Relaxed surfaces of Li2TiSnAs2O10 (P21/m)

Miller indices refer to the conventional cell with roughly a = 7.5 Å, b = 6.7 Å, c = 7.7 Å, beta = 90.3°. A slab's termination, or an adsorbate's site, needn't be the most stable one. Unless it was free, the lattice is the bulk crystal's, which may come from another functional.

A (001) slab (8 As, 8 Li, 40 O, 4 Sn and 4 Ti atoms), relaxed in r2SCAN+rVV10 with the first 26 atoms held:
64
Lattice="6.6955 0 0 0 7.3419 0 0 0 30.1742" pbc="T T F"
O 1.674 6.632 11.944
As 5.022 4.614 12.09
O 5.022 3.137 12.895
Li 0 0.007 13.136
Li 3.348 0.007 13.136
O 5.022 5.957 13.095
O 1.674 1.4 13.177
O 1.674 4.219 13.377
As 1.674 2.742 14.181
O 5.022 0.724 14.327
Sn 5.022 2.606 14.857
O 0.315 6.445 14.945
O 3.032 6.445 14.945
O 0.355 2.693 15.229
O 2.993 2.693 15.229
Ti 5.022 6.319 15.182
O 5.022 4.532 15.541
As 1.674 6.403 15.916
O 1.674 0.434 16.908
Li 0 3.686 16.934
Li 3.348 3.686 16.934
O 1.674 4.992 16.863
O 5.022 2.379 17.004
O 5.022 6.937 16.959
As 5.022 0.968 17.951
O 1.674 2.839 18.326
O 0.232 6.574 7.4
O 3.116 6.574 7.4
Ti 5.022 6.242 7.911
O 5.022 4.612 8.196
As 1.674 6.488 8.31
O 1.674 5.038 9.196
O 1.674 0.505 9.312
Li 3.648 3.676 9.315
Li 6.395 3.676 9.315
O 5.022 2.34 9.445
O 5.022 6.934 9.581
As 5.022 1.057 10.483
O 1.674 2.841 10.725
O 3.707 4.652 11.037
O 6.337 4.652 11.037
Ti 1.674 1.073 11.132
O 3.647 0.951 11.426
O 6.396 0.951 11.426
Sn 1.674 4.758 11.384
O 3.686 4.703 18.532
O 6.357 4.703 18.532
Ti 1.674 1.044 18.715
O 3.672 0.911 18.939
O 6.371 0.911 18.939
Sn 1.674 4.786 18.975
As 5.022 4.698 19.551
O 1.674 6.663 19.567
O 5.022 3.172 20.306
O 5.022 5.915 20.643
Li 3.604 7.251 20.773
Li 6.44 7.251 20.773
O 1.674 1.494 20.859
O 1.674 4.336 20.949
As 1.674 2.884 21.798
O 5.022 0.603 21.973
Sn 5.022 2.455 22.131
O 0.243 2.949 22.77
O 3.105 2.949 22.77

A (10-2) slab (16 As, 16 Li, 80 O, 8 Sn and 8 Ti atoms), relaxed in r2SCAN+rVV10:
128
Lattice="6.6955 0 0 0 16.5448 0 0 0 28.2509" pbc="T T F"
O 3.477 8.458 7.693
O 6.532 8.456 7.663
O 5.015 6.36 7.903
O 1.9 11.702 7.93
Li 3.204 13.02 7.875
O 4.997 3.465 8.259
Ti 1.653 8.287 8.27
O 4.961 0.507 8.406
O 2.968 14.892 8.385
As 5.013 8.386 8.489
O 0.316 14.907 8.464
Li 6.22 1.881 8.847
Li 3.64 1.827 8.868
As 5.013 4.992 8.898
O 5.011 10.163 8.87
O 4.874 13.16 8.918
Sn 5.021 15.205 8.894
O 1.654 6.696 8.965
As 1.658 15.361 9.343
O 1.687 2.934 9.5
As 1.7 11.252 9.496
O 1.711 0.483 9.626
O 1.609 9.503 9.594
Sn 1.671 4.836 9.744
O 3.678 5.132 9.975
O 6.355 5.109 9.971
Ti 5.031 11.596 9.978
O 5.026 7.823 10.111
O 0.308 11.782 10.279
O 3.045 11.658 10.425
O 1.751 14.489 10.786
O 5.082 15.648 10.863
O 6.353 1.882 10.991
O 3.65 1.845 11.057
Ti 1.653 1.698 11.185
Li 3.504 6.626 11.152
Li 6.524 6.596 11.158
O 1.676 5.743 11.59
O 5.087 10.602 11.647
O 5.041 13.029 11.849
O 0.355 8.344 11.878
O 3.011 8.407 11.857
As 5.016 2.194 11.963
Sn 5.035 8.703 12.071
As 5.056 14.651 12.211
O 5.01 3.845 12.342
Li 3.413 11.818 12.339
Li 6.669 11.801 12.297
O 1.596 0.372 12.408
O 1.633 3.188 12.455
O 5.007 6.646 12.457
As 1.678 8.839 12.792
Sn 1.7 14.889 12.771
As 1.663 4.772 13.006
O 1.642 10.5 13.004
O 1.691 12.956 13.083
O 3.715 15.103 13.146
O 6.375 15.083 13.184
O 5.085 1.329 13.429
Ti 5.007 5.204 13.636
Li 0.158 0.379 13.922
O 3.023 5.143 13.887
O 0.311 5.187 13.879
O 5.062 9.118 14.061
O 1.714 7.904 14.19
Li 3.506 0.098 14.329
O 3.659 11.835 14.372
O 6.371 11.879 14.364
Ti 1.659 11.818 14.615
O 1.738 15.693 14.821
O 0.368 1.919 15.105
O 3.027 1.939 15.067
O 5.039 4.066 15.168
O 4.989 6.522 15.247
As 5.011 12.25 15.245
Sn 5.047 2.133 15.48
As 5.026 8.183 15.459
O 4.944 0.105 15.843
O 1.659 10.376 15.794
O 4.981 13.834 15.796
Li 0.065 5.204 15.912
O 1.662 13.177 15.909
As 1.709 2.371 16.04
Li 3.321 5.221 15.954
Sn 1.688 8.319 16.18
As 1.669 14.828 16.288
O 1.693 3.993 16.401
O 6.358 8.615 16.394
O 3.703 8.678 16.373
O 1.739 6.42 16.604
O 5.023 11.279 16.661
Li 0.156 10.396 17.099
Li 3.176 10.426 17.093
Ti 5 15.323 17.066
O 0.302 15.177 17.194
O 3.005 15.14 17.26
O 1.734 1.374 17.388
O 5.098 2.533 17.464
O 6.393 5.364 17.826
O 3.656 5.24 17.972
O 1.679 9.199 18.14
Ti 1.683 5.426 18.273
O 0.331 11.89 18.276
O 3.007 11.913 18.28
Sn 5.019 12.186 18.507
O 5.059 16.539 18.625
O 4.957 7.519 18.657
As 5.048 5.769 18.755
O 5.035 14.088 18.751
As 5.006 1.661 18.908
O 1.527 3.862 19.332
O 5.002 10.326 19.286
Sn 1.673 1.817 19.357
O 1.663 6.859 19.38
As 1.665 12.03 19.353
Li 2.873 15.141 19.404
Li 0.292 15.195 19.383
O 3.664 2.115 19.787
As 1.665 8.636 19.762
O 1.614 16.515 19.845
O 6.316 2.13 19.865
Ti 5.001 8.735 19.981
O 1.649 13.557 19.992
O 5.248 5.32 20.321
O 1.667 10.662 20.348
Li 6.552 4.002 20.376
O 0.129 8.564 20.558
O 3.184 8.566 20.588

A (010) slab (8 As, 8 Li, 40 O, 4 Sn and 4 Ti atoms), relaxed in r2SCAN+rVV10 with the first 26 atoms held:
64
Lattice="7.3419 0 0 0.0146 7.5954 0 0 0 28.0911" pbc="T T F"
O 2.824 1.392 12.372
Ti 1.038 1.751 12.372
Sn 4.75 2.076 12.372
O 6.632 2.606 12.372
O 1.4 3.839 12.372
O 4.219 4.039 12.372
As 2.742 4.843 12.372
As 6.403 6.578 12.372
O 4.992 7.525 12.372
O 0.434 7.57 12.372
O 6.445 5.607 13.73
O 2.693 5.891 13.69
Li 3.671 0 14.046
Li 0.007 3.798 14.046
O 4.663 1.705 14.401
O 0.912 1.988 14.361
O 6.922 0.025 15.719
O 2.364 0.071 15.719
As 0.953 1.017 15.719
As 4.614 2.752 15.719
O 3.137 3.557 15.719
O 5.957 3.756 15.719
O 0.724 4.989 15.719
Sn 2.606 5.519 15.719
Ti 6.319 5.844 15.719
O 4.532 6.203 15.719
O 4.723 2.042 7.518
O 0.845 1.86 7.652
Li 0.093 3.492 7.773
O 0.741 5.193 8.509
O 4.584 6.051 8.697
As 4.611 2.776 8.947
As 0.909 0.983 9.015
Sn 2.634 5.587 9.032
O 2.325 0.019 9.115
O 3.152 3.671 9.215
O 6.017 3.802 9.163
Ti 6.304 5.804 9.151
O 6.903 7.557 9.205
O 4.633 1.76 10.339
O 0.924 1.947 10.42
Li 3.389 0.243 10.773
Li 7.147 3.614 10.824
O 6.456 5.548 11.04
O 2.686 5.905 11.054
O 4.653 1.669 17.027
O 0.897 2.025 17.065
Li 0.168 4.017 17.334
Li 4.089 7.334 17.265
O 6.425 5.716 17.679
O 2.758 5.886 17.739
O 1.445 3.769 18.826
O 4.246 3.938 18.797
O 0.491 0.029 18.96
Ti 0.979 1.833 18.969
Sn 4.701 2.026 19.033
As 2.777 4.789 19.059
O 5.012 7.569 19.086
As 6.482 6.572 19.164
O 6.621 2.351 19.428
O 2.805 1.484 19.559
Li 3.272 7.323 20.259
O 2.776 5.605 20.466
O 6.517 5.702 20.512

A (101) slab (8 As, 8 Li, 40 O, 4 Sn and 4 Ti atoms), relaxed in r2SCAN+rVV10 with the first 25 atoms held:
64
Lattice="6.6955 0 0 0 10.5536 0 0 0 25.0195" pbc="T T F"
O 1.674 0.31 10.634
Sn 5.022 3.294 10.773
O 1.674 5.479 10.906
O 0.355 3.087 11.093
O 2.993 3.087 11.093
O 1.674 8.185 11.648
As 5.022 10.483 11.742
O 5.022 6.889 11.96
O 5.022 1.591 12.1
Ti 1.674 10.014 12.312
O 3.663 9.756 12.386
O 6.38 9.756 12.386
O 5.022 4.139 12.634
Li 0 2.549 12.991
Li 3.348 2.549 12.991
Li 0 7.825 12.991
Li 3.348 7.825 12.991
O 1.674 0.959 13.348
O 0.315 5.895 13.596
O 3.032 5.895 13.596
Ti 5.022 5.637 13.67
O 1.674 3.507 13.882
O 1.674 8.762 14.022
As 1.674 5.168 14.24
O 5.022 7.466 14.334
O 5.022 9.645 7.411
Li 0.196 7.997 7.758
Li 3.152 7.997 7.758
O 1.674 6.749 7.997
O 0.299 0.94 8.303
O 3.048 0.94 8.303
Li 0.063 2.826 8.271
Li 3.285 2.826 8.271
Ti 5.022 0.415 8.453
O 1.674 9.139 8.517
O 1.674 3.609 8.756
As 1.674 0.19 8.946
O 5.022 2.488 8.939
O 3.725 7.522 9.621
O 6.319 7.522 9.621
O 5.022 5.089 9.792
Sn 1.674 7.25 9.877
O 5.022 10.168 10.089
As 5.022 6.709 10.294
As 1.674 3.887 10.395
O 3.692 1.986 14.887
O 6.351 1.986 14.887
Sn 1.674 1.762 15.177
O 5.022 4.908 15.485
O 5.022 10.262 15.46
As 1.674 9.029 15.704
As 5.022 1.399 15.822
O 1.674 5.465 15.912
Sn 5.022 8.371 16.04
O 1.674 0.08 16.229
O 0.334 8.288 16.4
O 3.014 8.288 16.4
O 1.674 2.89 16.845
As 5.022 5.276 17.155
O 5.022 1.834 17.376
Ti 1.674 4.472 17.427
O 5.022 6.934 17.457
O 3.562 4.73 17.857
O 6.481 4.73 17.857

A (001) slab (8 As, 8 Li, 40 O, 4 Sn and 4 Ti atoms), relaxed in r2SCAN+rVV10 with the first 26 atoms held:
64
Lattice="6.6955 0 0 0 7.3419 0 0 0 29.8907" pbc="T T F"
As 5.022 0.953 12.165
O 1.674 2.824 12.54
Ti 1.674 1.038 12.899
O 3.703 4.663 12.852
O 6.34 4.663 12.852
O 3.663 0.912 13.136
O 6.38 0.912 13.136
Sn 1.674 4.75 13.224
O 1.674 6.632 13.754
As 5.022 4.614 13.9
O 5.022 3.137 14.704
Li 0 0.007 14.945
Li 3.348 0.007 14.945
O 5.022 5.957 14.904
O 1.674 1.4 14.987
O 1.674 4.219 15.186
As 1.674 2.742 15.991
O 5.022 0.724 16.137
Sn 5.022 2.606 16.667
O 0.315 6.445 16.755
O 3.032 6.445 16.755
O 0.355 2.693 17.038
O 2.993 2.693 17.038
Ti 5.022 6.319 16.992
O 5.022 4.532 17.351
As 1.674 6.403 17.726
O 1.936 2.389 7.26
Li 2.951 0.881 7.806
O 4.874 1.025 8.37
O 1.616 4.969 8.447
As 1.714 3.311 8.6
O 5.012 4.82 9.044
Sn 5.032 2.814 9.196
O 3.042 6.88 9.193
Ti 5.042 6.649 9.297
O 0.21 6.888 9.266
O 0.339 2.797 9.528
O 3.032 2.875 9.645
As 1.646 6.338 9.998
O 1.657 5.008 11.083
O 4.971 6.958 11.136
O 1.67 0.317 11.225
O 5.053 2.426 11.268
Li 0.208 3.41 11.356
Li 3.205 3.403 11.427
Li 3.556 3.947 18.534
Li 6.553 3.953 18.464
O 1.705 4.931 18.623
O 5.018 7.039 18.666
O 1.623 0.399 18.755
O 5.005 2.349 18.808
As 4.994 1.018 19.893
O 6.38 4.482 20.246
O 3.686 4.56 20.363
O 3.557 0.469 20.624
Ti 1.695 0.707 20.594
O 6.389 0.476 20.698
Sn 1.684 4.542 20.695
O 1.665 2.537 20.847
As 5.061 4.046 21.291
O 4.963 2.387 21.443
O 1.526 6.332 21.521
Li 6.299 6.475 22.085
O 5.284 4.968 22.63

A (001) slab (12 As, 12 Li, 60 O, 6 Sn and 6 Ti atoms), relaxed in r2SCAN+rVV10 with the first 42 atoms held:
96
Lattice="6.6955 0 0 0 7.3419 0 0 0 37.7696" pbc="T T F"
As 1.674 2.742 14.181
O 5.022 0.724 14.327
Sn 5.022 2.606 14.857
O 0.315 6.445 14.945
O 3.032 6.445 14.945
O 0.355 2.693 15.229
O 2.993 2.693 15.229
Ti 5.022 6.319 15.182
O 5.022 4.532 15.541
As 1.674 6.403 15.916
O 1.674 0.434 16.908
Li 0 3.686 16.934
Li 3.348 3.686 16.934
O 1.674 4.992 16.863
O 5.022 2.379 17.004
O 5.022 6.937 16.959
As 5.022 0.968 17.951
O 1.674 2.839 18.326
O 3.703 4.678 18.638
O 6.34 4.678 18.638
Ti 1.674 1.052 18.685
O 3.663 0.926 18.922
O 6.38 0.926 18.922
Sn 1.674 4.765 19.01
O 1.674 6.647 19.54
As 5.022 4.629 19.686
O 5.022 3.152 20.49
Li 0 0.022 20.731
Li 3.348 0.022 20.731
O 5.022 5.971 20.69
O 1.674 1.414 20.772
O 1.674 4.234 20.972
As 1.674 2.757 21.777
O 5.022 0.739 21.923
Sn 5.022 2.621 22.453
O 0.315 6.459 22.541
O 3.032 6.459 22.541
O 0.355 2.708 22.824
O 2.993 2.708 22.824
Ti 5.022 6.333 22.778
O 5.022 4.547 23.137
As 1.674 6.418 23.512
O 0.228 6.565 7.402
O 3.119 6.565 7.402
Ti 5.022 6.229 7.924
O 5.022 4.595 8.196
As 1.674 6.474 8.306
O 1.674 5.012 9.174
O 1.674 0.488 9.312
Li 3.654 3.646 9.306
Li 6.389 3.646 9.306
O 5.022 2.312 9.444
O 5.022 6.912 9.599
As 5.022 1.04 10.495
O 1.674 2.81 10.7
O 3.71 4.632 11.027
O 6.333 4.632 11.027
Ti 1.674 1.044 11.135
Sn 1.674 4.723 11.345
O 3.647 0.943 11.442
O 6.396 0.943 11.442
O 1.674 6.597 11.893
As 5.022 4.615 12.086
O 5.022 3.147 12.902
O 5.022 5.957 13.085
O 1.674 1.376 13.206
Li 0.01 7.333 13.156
Li 3.337 7.333 13.156
O 1.674 4.19 13.33
O 1.674 4.983 24.42
Li 0.024 3.678 24.497
Li 3.323 3.678 24.497
O 1.674 0.41 24.557
O 5.022 2.379 24.609
O 5.022 6.956 24.552
As 5.022 0.974 25.561
O 1.674 2.83 25.965
O 3.685 4.707 26.103
O 6.359 4.707 26.103
Ti 1.674 1.037 26.355
O 3.674 0.902 26.551
O 6.369 0.902 26.551
Sn 1.674 4.786 26.558
As 5.022 4.691 27.122
O 1.674 6.65 27.189
O 5.022 3.161 27.873
O 5.022 5.894 28.23
Li 3.608 7.228 28.377
Li 6.436 7.228 28.377
O 1.674 1.482 28.468
O 1.674 4.33 28.536
As 1.674 2.884 29.39
O 5.022 0.597 29.566
Sn 5.022 2.451 29.704
O 0.238 2.949 30.355
O 3.11 2.949 30.355
